Relaxed structures from a DFT study of the asymmetric 96° grain boundary (1 -13 4)/(-1 5 5) in C49 ZrSi2

They can include metastable forms and reference structures, such as a clean host or a free molecule. Learned potentials proposed many of the starting structures, and made any amorphous part.

A form of the boundary (184 Si and 92 Zr atoms), relaxed in r2SCAN:
276
Lattice="11.8294 0 0.009 -2.5737 12.1271 -0.0073 5.0376 -1.671 32.4424" pbc="T T T"
Si 0.644 7.151 0.138
Si 7.409 9.89 0.198
Zr 4.917 11.216 0.276
Zr 6.093 4.067 0.422
Si 3.611 5.426 0.502
Si -1.461 8.203 0.596
Si 2.39 10.343 0.84
Si 11.693 0.95 0.869
Zr 9.203 2.257 0.941
Zr 7.872 7.27 1.163
Si 5.386 8.606 1.242
Si 0.291 11.377 1.318
Si 6.677 1.359 1.5
Si 1.601 4.146 1.557
Zr -0.881 5.479 1.64
Zr 9.613 10.49 1.892
Si 4.575 2.401 1.971
Si 7.123 11.78 1.957
Si 8.449 4.522 2.203
Si 3.369 7.325 2.282
Zr 0.876 8.697 2.38
Zr 2.05 1.519 2.544
Si 11.41 2.846 2.599
Si 6.357 5.575 2.664
Si 10.217 7.772 2.963
Si 5.139 10.489 3.003
Zr 2.623 11.836 3.088
Zr 3.826 4.697 3.202
Si 1.344 6.069 3.282
Si 8.119 8.809 3.42
Si 9.429 1.561 3.684
Zr 6.902 2.832 3.725
Si 0.087 10.987 3.694
Zr 5.612 7.849 3.968
Si 3.129 9.212 4.004
Si 12.426 -0.127 4.285
Si 4.345 1.984 4.323
Si 11.187 4.807 4.353
Zr 8.677 6.032 4.419
Si 7.437 0.226 4.743
Si 2.257 3.11 4.714
Zr 7.342 11.075 4.723
Si 6.163 5.061 4.989
Si 1.118 8.07 5.106
Si 9.116 3.454 5.271
Zr 10.424 9.357 5.257
Zr 11.58 2.26 5.373
Si 4.11 6.156 5.467
Si 7.976 8.242 5.755
Si 2.911 11.065 5.788
Zr 2.85 0.388 6.023
Zr 1.59 5.435 5.983
Si 11.07 6.728 5.955
Si 5.954 9.221 6.296
Si 7.19 2.161 6.446
Zr 4.536 3.432 6.541
Zr 3.375 8.441 6.687
Si 0.931 9.936 6.844
Si 10.094 0.628 6.932
Si 9.542 11.41 6.902
Si 1.857 2.899 7.012
Si 9.084 6.442 7.132
Si 5.273 0.823 7.319
Zr 6.334 6.314 7.339
Zr 5.197 11.456 7.49
Si 11.781 4.131 7.632
Si 3.703 5.86 7.774
Zr 9.206 3.603 8.02
Si 6.558 3.617 8.329
Zr 8.317 8.887 8.348
Si 11.048 9.215 8.286
Si 3.219 1.798 8.474
Si 5.376 8.506 8.514
Zr 12.141 1.43 8.711
Si 2.011 7.238 8.809
Zr 11.141 6.522 8.957
Si 9.353 1.087 9.106
Si 5.909 -0.182 9.292
Si 8.24 5.955 9.251
Zr 0.618 11.422 9.478
Zr 2.229 4.358 9.561
Si 5.019 5.036 9.644
Si 9.73 10.921 9.573
Si 11.173 3.724 9.908
Si 6.395 10.099 9.869
Zr 3.446 9.328 10.172
Si 7.855 2.743 10.291
Si 0.677 8.76 10.297
Zr 5.107 2.296 10.385
Si 2.213 1.55 10.636
Si 9.255 7.691 10.589
Zr 6.334 7.152 10.819
Si 10.779 0.493 10.996
Si 3.525 6.638 10.952
Zr 7.94 0.065 11.162
Si 12.147 5.474 11.249
Si 2.475 11.535 11.403
Zr 9.24 4.861 11.501
Si 6.458 4.434 11.711
Si 11.068 10.42 11.684
Zr 8.297 9.947 11.824
Si 3.157 3.304 11.961
Si 5.404 9.374 12.006
Zr 12.108 2.652 12.209
Si 9.333 2.184 12.389
Si 2.117 8.238 12.386
Zr 11.183 7.719 12.518
Si 6.018 1.135 12.729
Si 8.282 7.115 12.713
Zr 3.137 0.47 12.934
Si 12.215 -0.04 13.093
Si 4.999 6.071 13.058
Zr 2.231 5.543 13.193
Si 11.183 4.916 13.404
Si 6.352 11.029 13.421
Zr 3.463 10.398 13.637
Si 7.883 3.838 13.767
Si 0.683 9.894 13.785
Zr 5.095 3.372 13.912
Si 2.22 2.742 14.114
Si 9.238 8.805 14.11
Zr 6.342 8.197 14.313
Si 10.76 1.627 14.474
Si 3.562 7.707 14.47
Zr 7.977 1.148 14.619
Si 5.086 0.53 14.84
Si 12.122 6.601 14.81
Zr 9.226 5.972 15.006
Si 13.634 -0.579 15.176
Si 6.441 5.509 15.176
Zr 8.291 11.057 15.324
Si 3.16 4.428 15.51
Si 5.395 10.432 15.535
Zr 12.097 3.778 15.713
Si 9.322 3.29 15.875
Si 2.114 9.352 15.873
Zr 11.177 8.851 16.026
Si 6.041 2.23 16.214
Si 8.277 8.211 16.224
Zr 3.141 1.591 16.412
Si 12.204 1.089 16.565
Si 4.996 7.151 16.563
Zr 2.221 6.663 16.725
Si 8.923 0.009 16.903
Si 11.158 6.014 16.928
Zr 6.027 -0.616 17.114
Si 7.877 4.933 17.262
Si 0.684 11.02 17.262
Zr 5.092 4.469 17.432
Si 2.196 3.841 17.628
Si 9.232 9.912 17.598
Zr 6.341 9.294 17.818
Si 10.756 2.735 17.968
Si 3.558 8.815 17.964
Zr 7.976 2.244 18.125
Si 5.08 1.636 18.328
Si 12.098 7.7 18.324
Zr 9.223 7.069 18.526
Si 13.635 0.548 18.653
Si 6.435 6.604 18.671
Zr 10.855 0.044 18.801
Si 7.966 -0.587 19.017
Si 3.135 5.526 19.033
Zr 12.087 4.899 19.245
Si 2.103 10.481 19.345
Si 9.319 4.371 19.38
Zr 11.181 9.972 19.503
Si 6.036 3.327 19.725
Si 8.3 9.307 19.709
Zr 3.135 2.723 19.92
Si 4.985 8.258 20.048
Si 12.201 2.204 20.052
Zr 2.21 7.79 20.229
Si 8.914 1.068 20.432
Si 11.161 7.138 20.477
Zr 6.021 0.495 20.614
Si 7.86 6.008 20.727
Si 3.25 0.022 20.754
Zr 5.078 5.581 20.937
Si 9.27 11.033 21.028
Si 2.171 4.967 21.189
Zr 6.378 10.377 21.276
Si 3.539 9.949 21.442
Si 10.793 3.803 21.486
Zr 7.984 3.29 21.619
Si 5.063 2.75 21.849
Si 12.105 8.892 21.802
Si 13.641 1.681 22.141
Si 6.463 7.698 22.147
Zr 9.211 8.146 22.053
Zr 10.872 1.114 22.266
Si 3.145 6.717 22.53
Si 7.923 0.342 22.569
Si 9.299 5.405 22.794
Si 4.588 -0.479 22.865
Zr 12.089 6.084 22.877
Zr 13.7 -0.98 22.96
Si 8.409 10.623 23.146
Si 6.078 4.487 23.187
Si 4.965 9.355 23.332
Zr 3.177 3.919 23.481
Si 12.307 3.204 23.629
Zr 2.177 9.011 23.726
Si 8.942 1.936 23.923
Si 11.099 8.644 23.964
Zr 6.001 1.554 24.09
Si 7.76 6.824 24.109
Si 3.27 1.227 24.151
Zr 5.112 6.839 24.418
Si 10.615 4.582 24.664
Si 2.537 6.311 24.806
Zr 9.121 -1.014 24.948
Zr 7.984 4.128 25.098
Si 9.045 9.619 25.118
Si 5.234 3.999 25.306
Si 12.461 7.543 25.425
Si 4.776 -0.968 25.536
Si 4.224 9.813 25.506
Si 13.387 0.506 25.594
Zr 10.943 2.001 25.75
Zr 9.782 7.01 25.897
Si 7.128 8.281 25.992
Si 8.364 1.221 26.141
Zr 11.468 10.054 26.414
Si 3.248 3.713 26.483
Zr 12.728 5.007 26.455
Si 11.407 -0.624 26.649
Si 6.342 2.2 26.683
Si 10.208 4.286 26.97
Zr 2.738 8.182 27.065
Zr 3.894 1.085 27.181
Si 5.202 6.988 27.167
Si 13.2 2.372 27.332
Si 8.155 5.381 27.448
Zr 6.976 -0.634 27.715
Si 12.061 7.332 27.724
Si 6.881 10.216 27.695
Zr 5.641 4.41 28.018
Si 3.131 5.635 28.085
Si 9.973 8.458 28.115
Si 1.892 10.569 28.152
Si 11.189 1.23 28.434
Zr 8.706 2.592 28.47
Si 14.231 -0.545 28.744
Zr 7.416 7.61 28.713
Si 4.889 8.881 28.754
Si 6.199 1.633 29.018
Si 12.974 4.372 29.156
Zr 10.492 5.745 29.236
Zr 11.695 -1.394 29.35
Si 9.179 -0.047 29.435
Si 4.101 2.67 29.475
Si 7.961 4.867 29.774
Si 2.908 7.595 29.839
Zr 12.268 8.922 29.894
Zr 13.442 1.745 30.058
Si 10.949 3.117 30.156
Si 5.869 5.92 30.235
Si 7.195 -1.338 30.481
Zr 4.705 -0.049 30.546
Si 9.743 8.041 30.466
Zr 15.199 4.963 30.798
Si 12.717 6.296 30.881
Si 7.641 9.083 30.937
Si 14.027 -0.936 31.12
Si 8.932 1.836 31.196
Zr 6.446 3.172 31.274
Zr 5.115 8.185 31.497
Si 11.928 0.098 31.598
Si 2.625 9.491 31.569
Si 15.779 2.239 31.842
Si 10.707 5.015 31.936
Zr 8.225 6.375 32.016
Zr 9.401 -0.775 32.162
Si 6.909 0.552 32.24
Si 13.674 3.291 32.3

A form of the boundary (176 Si and 88 Zr atoms), relaxed in r2SCAN:
264
Lattice="11.8294 0 0.0036 -2.5737 12.1271 0.0017 -1.247 5.2939 31.0575" pbc="T T T"
Si 6.544 7.121 0.086
Si 1.455 9.914 0.173
Zr -1.031 11.235 0.25
Zr 0.197 4.107 0.47
Si 9.537 5.406 0.524
Si 4.446 8.162 0.581
Si 8.295 10.293 0.8
Si 5.788 0.952 0.885
Zr 3.299 2.317 0.971
Zr 1.916 7.288 1.153
Si -0.574 8.62 1.214
Si 6.2 11.329 1.263
Si 0.812 1.398 1.554
Si 7.548 4.11 1.571
Zr 5.047 5.472 1.667
Zr 3.676 10.457 1.819
Si 1.185 11.825 1.919
Si 10.547 2.405 2.033
Si 2.542 4.594 2.282
Si 9.282 7.312 2.261
Zr 6.778 8.615 2.346
Zr 8.02 1.477 2.551
Si 5.525 2.835 2.608
Si 0.438 5.635 2.745
Si 4.234 7.758 2.932
Si -0.802 10.578 2.988
Zr 8.519 11.834 3.018
Zr 9.76 4.688 3.247
Si 7.274 5.987 3.293
Si 2.127 8.866 3.334
Si 6.016 10.859 3.604
Si 3.52 1.655 3.717
Zr 1.025 2.954 3.82
Zr -0.373 7.966 3.963
Si 8.98 9.239 3.984
Si 3.942 11.93 4.073
Si 10.406 1.902 4.417
Si 5.294 4.702 4.368
Zr 2.759 6.149 4.572
Zr 1.4 11.176 4.639
Si -1.045 12.499 4.711
Si 8.294 2.924 4.802
Si 7.025 7.888 5.048
Si 0.252 5.233 5.132
Zr 4.434 9.21 5.181
Zr 5.771 2.086 5.29
Si 9.932 6.296 5.431
Si 3.301 3.546 5.467
Si 1.753 8.625 5.635
Si 8.926 11.227 5.628
Zr 6.232 12.207 5.899
Zr 7.549 5.177 6
Si 5.114 6.588 5.951
Si -0.239 9.726 6.213
Si 3.597 11.634 6.38
Zr 10.529 3.535 6.564
Zr 9.168 8.659 6.688
Si 1.486 2.696 6.799
Si 6.561 9.426 6.902
Si 7.85 2.25 7.061
Si 3.097 7.488 7.082
Zr 0.255 6.979 7.318
Si 1.859 12.924 7.401
Zr -0.832 12.098 7.541
Si 9.541 6.024 7.709
Si 8.15 11.666 7.78
Si 5.773 5.55 7.916
Zr 3.077 4.972 8.086
Zr 2.123 10.05 8.157
Si 4.903 10.752 8.215
Si 0.458 4.452 8.326
Si -0.74 9.324 8.516
Si 8.747 3.726 8.558
Zr 5.889 2.921 8.774
Si 3.089 2.303 8.861
Zr 4.97 8.017 8.988
Si 7.673 8.48 8.991
Si -2.716 13.498 9.01
Si 2.121 7.246 9.258
Zr 6.229 12.869 9.383
Si 3.406 12.339 9.538
Zr 7.79 5.832 9.795
Si -1.121 6.222 9.763
Si 0.185 11.131 9.843
Si 4.931 5.112 10.024
Zr 9.143 10.547 10.076
Si 1.724 3.961 10.34
Si 6.359 10.15 10.295
Zr 10.75 3.511 10.441
Si 7.835 2.921 10.645
Si 3.047 9.005 10.577
Zr 0.189 8.351 10.852
Si 9.228 7.898 11.015
Si 1.983 13.927 10.969
Zr -0.786 13.398 11.09
Si 8.201 12.832 11.248
Si 5.881 6.849 11.354
Zr 3.019 6.16 11.561
Si 4.884 11.779 11.641
Si 0.285 5.637 11.748
Zr 2.115 11.243 11.796
Si 8.798 4.612 12.03
Si -0.768 10.601 12.01
Zr 5.912 3.969 12.253
Si 3.141 3.444 12.403
Si 7.766 9.558 12.374
Zr 4.982 9.081 12.522
Si -0.14 2.367 12.705
Si 2.118 8.43 12.737
Zr 6.239 13.896 12.91
Si -1.188 7.327 13.104
Si 3.448 13.402 13.061
Zr 7.86 6.852 13.244
Si 0.173 12.3 13.4
Si 4.968 6.219 13.462
Zr 9.109 11.686 13.599
Si 1.696 5.105 13.814
Si 6.333 11.216 13.763
Zr 10.747 4.625 13.947
Si 7.854 4.013 14.146
Si 3.049 10.118 14.117
Zr 0.155 9.473 14.328
Si 4.574 2.915 14.485
Si 9.211 8.998 14.482
Zr -0.776 14.545 14.633
Si 5.924 7.921 14.824
Si 8.162 13.927 14.829
Zr 3.025 7.266 15.036
Si 0.255 6.779 15.2
Si 4.882 12.857 15.156
Zr 2.109 12.356 15.32
Si 8.807 5.712 15.535
Si -0.788 11.716 15.522
Zr 5.91 5.072 15.737
Si 3.136 4.57 15.901
Si 7.763 10.649 15.856
Zr 4.993 10.162 16.021
Si -0.144 3.5 16.228
Si 2.095 9.507 16.232
Zr 8.794 2.882 16.424
Si -1.193 8.43 16.575
Si 3.444 14.512 16.572
Zr 7.863 7.954 16.729
Si 4.97 7.31 16.939
Si 0.165 13.415 16.911
Zr -2.728 12.802 17.11
Si 6.322 12.322 17.243
Si 1.686 6.212 17.294
Zr -1.091 5.742 17.458
Si 3.05 11.209 17.595
Si 7.845 5.127 17.657
Zr 0.159 10.575 17.813
Si 4.57 4.025 17.995
Si 9.207 10.101 17.953
Zr 1.78 3.531 18.147
Si 5.9 8.998 18.32
Si 8.158 15.06 18.352
Zr 3.036 8.347 18.535
Si 0.252 7.87 18.683
Si 4.877 13.983 18.654
Zr 2.106 13.458 18.804
Si 8.786 6.827 19.047
Si -0.779 12.816 19.027
Zr 5.904 6.185 19.261
Si 7.734 11.791 19.309
Si 3.134 5.648 19.415
Zr 5 11.267 19.496
Si 2.137 10.579 19.703
Si -0.183 4.596 19.809
Zr 8.805 4.029 19.967
Si -1.21 9.53 20.042
Si 6.035 3.5 20.088
Zr 7.83 9.077 20.204
Si 0.184 14.506 20.412
Si 4.971 8.422 20.48
Zr -2.731 13.917 20.616
Si 6.295 13.467 20.717
Si 1.659 7.277 20.762
Zr -1.124 6.881 20.981
Si 3.087 12.315 21.033
Si 7.833 6.297 21.214
Si 9.139 11.205 21.293
Zr 0.229 11.595 21.262
Si 4.612 5.088 21.519
Zr 1.789 4.559 21.674
Si 5.898 10.182 21.799
Si 10.734 3.93 22.047
Si 0.346 8.947 22.066
Zr 3.048 9.41 22.068
Si 4.93 15.124 22.195
Zr 2.13 14.507 22.283
Si 8.758 8.104 22.541
Si -0.729 13.701 22.499
Si 7.56 12.975 22.731
Si 3.115 6.676 22.841
Zr 5.895 7.377 22.9
Zr 4.941 12.456 22.971
Si 2.245 11.878 23.141
Si -0.132 5.762 23.277
Si -1.522 11.403 23.348
Zr 8.85 5.329 23.516
Si 6.159 4.503 23.656
Zr 7.763 10.448 23.738
Si 4.921 9.94 23.975
Si 0.168 15.178 23.996
Si 1.457 8.001 24.155
Si 6.532 14.731 24.258
Zr -1.15 8.768 24.369
Zr -2.51 13.893 24.493
Si 4.421 5.793 24.677
Si 8.257 7.701 24.844
Si 2.905 10.839 25.105
Zr 0.469 12.251 25.057
Zr 1.787 5.22 25.158
Si -0.908 6.2 25.428
Si 6.265 8.803 25.422
Si -1.914 11.131 25.626
Si 4.717 13.882 25.59
Zr 2.247 15.342 25.767
Zr 3.585 8.218 25.876
Si 7.766 12.195 25.925
Si 0.993 9.539 26.008
Si 9.064 4.928 26.345
Si -0.276 14.503 26.255
Zr 6.618 6.252 26.418
Zr 5.26 11.278 26.484
Si -2.388 15.525 26.64
Si 2.725 12.726 26.689
Si 4.077 5.498 26.984
Si -0.962 8.189 27.072
Zr 8.391 9.462 27.094
Zr 6.993 14.473 27.237
Si 4.498 15.772 27.34
Si 2.003 6.568 27.452
Si 5.891 8.561 27.722
Si 0.744 11.441 27.763
Zr -1.742 12.74 27.81
Zr -0.5 5.593 28.039
Si 8.82 6.849 28.069
Si 3.784 9.669 28.124
Si 7.58 11.793 28.312
Si 2.493 14.592 28.449
Zr -0.002 15.95 28.506
Zr 1.24 8.812 28.711
Si -1.263 10.116 28.795
Si 5.477 12.834 28.775
Si -2.529 15.022 29.023
Si 6.833 5.602 29.137
Zr 4.342 6.971 29.238
Zr 2.972 11.955 29.389
Si 0.47 13.317 29.486
Si 7.206 16.03 29.503
Si 1.818 6.098 29.794
Si 8.593 8.808 29.843
Zr 6.102 10.14 29.904
Zr 4.719 15.11 30.086
Si 2.23 16.476 30.172
Si -0.277 7.134 30.257
Si 3.572 9.266 30.476
Si -1.519 12.021 30.533
Zr 7.821 13.321 30.587
Zr 9.049 6.193 30.807
Si 6.564 7.514 30.884
Si 1.474 10.306 30.971

A form of the boundary (184 Si and 92 Zr atoms), relaxed in r2SCAN:
276
Lattice="11.8294 0 0.0042 -2.5737 12.1271 -0.0025 4.2789 2.1191 32.466" pbc="T T T"
Zr 11.156 2.5 0.097
Si 8.669 3.834 0.189
Si 3.574 6.583 0.223
Si 7.42 8.726 0.474
Si 2.341 11.482 0.525
Zr 2.427 0.688 0.612
Zr 1.059 5.682 0.786
Si 10.402 7.02 0.879
Si 5.316 9.772 0.919
Si 6.673 2.542 1.243
Si 9.171 11.919 1.175
Zr 4.179 3.871 1.32
Zr 2.8 8.86 1.476
Si 9.642 0.843 1.636
Si 0.315 10.199 1.564
Si 1.662 2.98 1.875
Si 8.405 5.733 1.941
Zr 5.917 7.053 2.015
Zr 4.561 12.056 2.2
Si 4.647 1.253 2.28
Si -0.44 4.02 2.356
Si 3.396 6.148 2.564
Si 10.141 8.927 2.627
Zr 7.659 10.258 2.71
Zr 8.88 3.126 2.922
Si 6.392 4.435 2.997
Si 1.294 7.193 3.034
Si 5.147 9.326 3.256
Si 0.064 12.102 3.33
Zr 11.982 1.331 3.414
Zr 10.602 6.304 3.608
Si 8.119 7.642 3.685
Si 3.051 10.359 3.716
Si 9.493 0.429 3.995
Si 4.4 3.139 4.038
Zr 1.899 4.493 4.125
Zr 0.527 9.478 4.271
Si 9.873 10.847 4.375
Si 7.396 1.437 4.49
Si 11.225 3.614 4.728
Si 6.135 6.337 4.737
Zr 3.632 7.642 4.801
Zr 4.87 0.503 4.998
Si 2.377 1.855 5.063
Si 9.122 4.657 5.211
Si 1.085 6.78 5.386
Si 7.885 9.603 5.441
Zr 5.375 10.871 5.449
Zr 6.615 3.715 5.724
Si 4.126 5.004 5.765
Si 10.804 7.885 5.79
Si 2.871 9.88 6.055
Si 12.207 0.679 6.162
Zr 9.713 1.982 6.261
Zr 8.298 6.985 6.439
Si 5.832 8.29 6.421
Si 0.795 10.948 6.524
Si 2.145 3.717 6.832
Si 7.27 0.919 6.876
Zr 11.448 5.161 7.031
Zr 10.088 10.195 7.094
Si 7.657 11.546 7.165
Si 5.145 1.932 7.257
Si 3.884 6.917 7.493
Si 8.935 4.248 7.601
Zr 1.289 8.223 7.637
Zr 2.622 1.097 7.746
Si 11.98 2.559 7.926
Si 6.793 5.302 7.964
Si 10.443 7.624 8.09
Si 5.785 10.331 8.05
Zr 3.08 11.235 8.331
Si 1.991 5.603 8.427
Zr 4.413 4.173 8.479
Si 8.476 8.745 8.67
Si 0.453 10.64 8.829
Zr 7.373 2.535 9.001
Zr 6.027 7.805 9.123
Si 10.148 1.687 9.235
Si 3.4 8.391 9.378
Si 4.702 1.249 9.51
Si 11.773 6.479 9.543
Zr 8.906 5.993 9.791
Si 10.534 11.915 9.845
Zr 7.845 11.095 9.986
Si 6.219 5.352 10.241
Si 4.959 10.534 10.203
Si 2.624 4.516 10.382
Zr 11.752 3.953 10.538
Zr 10.814 9.035 10.604
Si 1.75 9.724 10.66
Si 9.121 3.45 10.783
Si 5.603 2.713 11.015
Si 7.951 8.328 10.971
Zr 2.735 1.89 11.226
Si 11.757 1.285 11.311
Zr 1.838 6.983 11.436
Si 4.591 7.35 11.411
Si 5.928 12.414 11.459
Si 10.793 6.211 11.713
Zr 3.081 11.833 11.823
Si 0.256 11.318 11.987
Si 7.55 5.149 12.192
Zr 4.618 4.736 12.315
Si 8.872 10.118 12.293
Si 1.766 4.068 12.483
Zr 5.989 9.499 12.52
Si 3.219 9.097 12.734
Si 10.392 2.926 12.785
Zr 7.588 2.47 12.886
Si 11.728 7.967 13.024
Si 4.687 1.886 13.097
Zr 8.857 7.307 13.297
Si 10.654 12.897 13.418
Si 6.067 6.846 13.473
Zr 7.883 12.367 13.534
Si 5.045 11.791 13.698
Si 2.717 5.798 13.822
Zr 11.689 5.116 14.016
Si 1.742 10.738 14.074
Si 8.954 4.596 14.214
Zr 10.797 10.206 14.232
Si 5.65 3.556 14.517
Si 7.912 9.566 14.45
Zr 2.758 2.927 14.716
Si 4.621 8.508 14.814
Si 11.812 2.402 14.87
Zr 1.837 8.038 14.963
Si 8.534 1.333 15.164
Si 10.801 7.382 15.182
Zr 3.089 12.864 15.365
Si 0.297 12.366 15.509
Si 7.49 6.277 15.556
Zr 4.703 5.805 15.706
Si 8.852 11.275 15.832
Si 1.808 5.161 15.927
Zr 5.956 10.661 16.037
Si 3.177 10.188 16.189
Si 10.369 4.054 16.276
Zr 7.59 3.582 16.428
Si 11.738 9.081 16.538
Si 4.694 2.967 16.633
Zr 8.843 8.437 16.759
Si 6.056 7.965 16.909
Si 13.249 1.876 16.956
Zr 10.457 1.378 17.1
Si 2.745 6.86 17.283
Si 5.013 12.909 17.301
Zr 11.709 6.204 17.501
Si 1.734 11.84 17.595
Si 8.926 5.734 17.65
Zr 10.788 11.315 17.749
Si 7.897 10.687 17.947
Si 5.634 4.676 18.015
Zr 2.75 4.036 18.232
Si 4.592 9.646 18.251
Si 11.804 3.504 18.391
Zr 1.858 9.126 18.449
Si 10.829 8.444 18.643
Si 8.502 2.451 18.767
Zr 5.663 1.875 18.931
Si 2.892 1.345 19.046
Si 7.479 7.396 18.992
Zr 4.689 6.935 19.168
Si 1.818 6.275 19.441
Si 8.859 12.356 19.368
Zr 5.958 11.772 19.579
Si 10.327 5.145 19.731
Si 3.154 11.316 19.68
Zr 7.557 4.743 19.944
Si 11.78 10.174 19.981
Zr 8.928 9.506 20.149
Si 4.675 4.124 20.172
Si 5.996 9.093 20.272
Si 13.29 2.924 20.478
Zr 10.465 2.409 20.641
Si 2.753 8.031 20.752
Si 7.618 1.828 21.006
Zr 11.708 7.26 21.029
Si 8.955 6.892 21.054
Zr 10.811 12.352 21.239
Si 1.789 12.957 21.154
Si 5.595 5.914 21.494
Si 7.943 11.529 21.45
Si 4.426 10.792 21.681
Si 11.797 4.518 21.805
Zr 2.733 5.207 21.861
Zr 1.794 10.289 21.927
Si 10.922 9.726 22.083
Si 7.327 8.89 22.224
Si 8.587 3.708 22.262
Zr 5.701 3.147 22.478
Si 3.012 2.327 22.62
Zr 4.64 8.249 22.674
Si 1.773 7.763 22.922
Si 8.845 12.993 22.955
Si 10.147 5.851 23.087
Si 3.398 12.555 23.23
Zr 7.52 6.437 23.341
Zr 6.173 11.707 23.464
Si 13.093 3.602 23.635
Si 5.07 5.497 23.794
Si 11.555 8.639 24.038
Zr 9.133 10.069 23.985
Zr 10.466 3.007 24.134
Si 7.762 3.911 24.415
Si 3.103 6.618 24.374
Si 6.753 8.94 24.501
Si 1.566 11.683 24.539
Zr 10.924 13.145 24.719
Zr 12.257 6.019 24.827
Si 4.611 9.994 24.864
Si 9.662 7.325 24.972
Si 8.401 12.31 25.208
Si 5.889 2.696 25.3
Zr 3.458 4.047 25.371
Zr 2.098 9.081 25.434
Si 11.402 10.525 25.633
Si 6.276 13.323 25.588
Si 12.751 3.294 25.941
Si 7.714 5.952 26.043
Zr 5.248 7.257 26.026
Zr 3.833 12.26 26.204
Si 1.339 13.564 26.303
Si 10.676 4.362 26.41
Si 2.742 6.357 26.675
Si 9.42 9.238 26.7
Zr 6.932 10.527 26.741
Zr 8.171 3.371 27.016
Si 5.662 4.639 27.024
Si 12.461 7.462 27.079
Si 4.425 9.585 27.253
Si 11.169 12.387 27.402
Zr 8.677 13.739 27.467
Zr 9.914 6.6 27.664
Si 7.411 7.905 27.728
Si 2.321 10.628 27.737
Si 6.151 12.805 27.975
Si 3.674 3.395 28.09
Zr 13.019 4.764 28.194
Zr 11.647 9.749 28.339
Si 9.146 11.103 28.427
Si 4.053 13.813 28.469
Si 10.496 3.883 28.749
Si 5.428 6.6 28.78
Zr 2.944 7.938 28.857
Si 13.482 2.14 29.135
Zr 1.564 12.911 29.051
Si 8.4 4.916 29.208
Si 12.252 7.049 29.431
Si 7.155 9.807 29.468
Zr 4.666 11.116 29.542
Zr 5.887 3.984 29.754
Si 3.405 5.315 29.838
Si 10.151 8.094 29.901
Si 13.986 10.222 30.108
Si 8.899 12.989 30.185
Zr 8.985 2.186 30.265
Zr 7.629 7.189 30.45
Si 5.141 8.509 30.524
Si 11.884 11.262 30.59
Si 3.905 13.399 30.828
Si 13.231 4.043 30.9
Zr 10.746 5.382 30.989
Zr 9.367 10.371 31.145
Si 6.873 11.7 31.222
Si 4.375 2.323 31.289
Si 8.231 4.47 31.546
Si 3.145 7.222 31.586
Zr 12.487 8.56 31.679
Si 11.205 2.76 31.94
Zr 11.119 13.554 31.853
Si 6.126 5.516 31.99
Si 9.972 7.659 32.242
Si 4.877 10.408 32.275
Zr 2.39 11.742 32.368
